Relaxed crystal structures

Cr2GeC (P63/mmc), relaxed in PBE:
{"group": "P6_3/mmc", "cell": {"a": 2.947, "c": 12.003}, "sites": [["Cr", "4f", "1/3", "2/3", 0.0856], ["Ge", "2d", "1/3", "2/3", 0.75], ["C", "2a", 0, 0, 0]]}

CrMn6C3 (P63mc), relaxed in PBE:
{"group": "P6_3mc", "cell": {"a": 6.865, "c": 4.39}, "sites": [["Cr", "2b", "1/3", "2/3", 0.818], ["Mn", "6c", 0.4555, 0.5445, 0.3108], ["Mn", "6c", 0.1235, 0.8765, -0.019], ["C", "6c", 0.1874, 0.8126, 0.5686]]}
